Relaxed crystal structures

CsK2BN2 (I4/mmm), relaxed in r2SCAN+rVV10:
{"group": "I4/mmm", "cell": {"a": 4.687, "c": 11.268}, "sites": [["Cs", "2a", 0, 0, 0], ["K", "4d", 0, 0.5, 0.25], ["B", "2b", 0, 0, 0.5], ["N", "4e", 0, 0, 0.3803]]}

CsRb2BN2 (I4/mmm), relaxed in r2SCAN+rVV10:
{"group": "I4/mmm", "cell": {"a": 4.788, "c": 11.886}, "sites": [["Cs", "2a", 0, 0, 0], ["Rb", "4d", 0, 0.5, 0.25], ["B", "2b", 0, 0, 0.5], ["N", "4e", 0, 0, 0.3864]]}

Cs3BN2 (I4/mmm), relaxed in r2SCAN+rVV10:
{"group": "I4/mmm", "cell": {"a": 4.989, "c": 12.307}, "sites": [["Cs", "2a", 0, 0, 0], ["Cs", "4d", 0, 0.5, 0.25], ["B", "2b", 0, 0, 0.5], ["N", "4e", 0, 0, 0.3901]]}

Rb3BN2 (I4/mmm), relaxed in r2SCAN+rVV10:
{"group": "I4/mmm", "cell": {"a": 4.688, "c": 12.04}, "sites": [["Rb", "2a", 0, 0, 0], ["Rb", "4d", 0, 0.5, 0.25], ["B", "2b", 0, 0, 0.5], ["N", "4e", 0, 0, 0.3878]]}

CsRb2BN2 (Cmcm), relaxed in r2SCAN+rVV10:
{"group": "Cmcm", "cell": {"a": 11.439, "b": 7.167, "c": 6.775}, "sites": [["Cs", "4c", 0, 0.1884, 0.25], ["Rb", "8e", 0.2713, 0, 0], ["B", "4c", 0, 0.7659, 0.25], ["N", "8g", 0.1178, 0.7782, 0.25]]}

CsRb2BN2 (P42/mnm), relaxed in r2SCAN+rVV10:
{"group": "P4_2/mnm", "cell": {"a": 6.294, "c": 6.922}, "sites": [["Cs", "2b", 0, 0, 0.5], ["Rb", "4d", 0, 0.5, 0.25], ["B", "2a", 0, 0, 0], ["N", "4f", 0.1523, 0.1523, 0]]}

CsRb2BN2 (P63/mmc), relaxed in r2SCAN+rVV10:
{"group": "P6_3/mmc", "cell": {"a": 5.251, "c": 12.515}, "sites": [["Cs", "2b", 0, 0, 0.25], ["Rb", "4f", "1/3", "2/3", 0.5811], ["B", "2c", "1/3", "2/3", 0.25], ["N", "4f", "1/3", "2/3", 0.3576]]}
